Relaxed crystal structures

SrSn2O5 (Pbam), relaxed in r2SCAN:
{"group": "Pbam", "cell": {"a": 7.897, "b": 9.02, "c": 6.276}, "sites": [["Sr", "4g", 0.1338, 0.3349, 0], ["Sn", "4e", 0, 0, 0.2469], ["Sn", "4h", 0.1074, 0.6486, 0.5], ["O", "4f", 0, 0.5, 0.2915], ["O", "4g", 0.1591, 0.0567, 0], ["O", "4h", 0.1515, 0.076, 0.5], ["O", "8i", 0.1087, 0.7932, 0.2558]]}

MgSi2O5 (Pbam), relaxed in r2SCAN:
{"group": "Pbam", "cell": {"a": 6.901, "b": 7.634, "c": 5.309}, "sites": [["Mg", "4g", 0.1516, 0.3427, 0], ["Si", "4e", 0, 0, 0.245], ["Si", "4h", 0.1139, 0.6464, 0.5], ["O", "4f", 0, 0.5, 0.2877], ["O", "4g", 0.1534, 0.0664, 0], ["O", "4h", 0.1543, 0.0772, 0.5], ["O", "8i", 0.1174, 0.7969, 0.262]]}

CdSi2O5 (Pbam), relaxed in r2SCAN:
{"group": "Pbam", "cell": {"a": 7.089, "b": 7.845, "c": 5.465}, "sites": [["Cd", "4g", 0.1363, 0.3384, 0], ["Si", "4e", 0, 0, 0.2482], ["Si", "4h", 0.1118, 0.6451, 0.5], ["O", "4f", 0, 0.5, 0.2994], ["O", "4g", 0.1494, 0.0563, 0], ["O", "4h", 0.1604, 0.0714, 0.5], ["O", "8i", 0.1031, 0.7952, 0.2715]]}
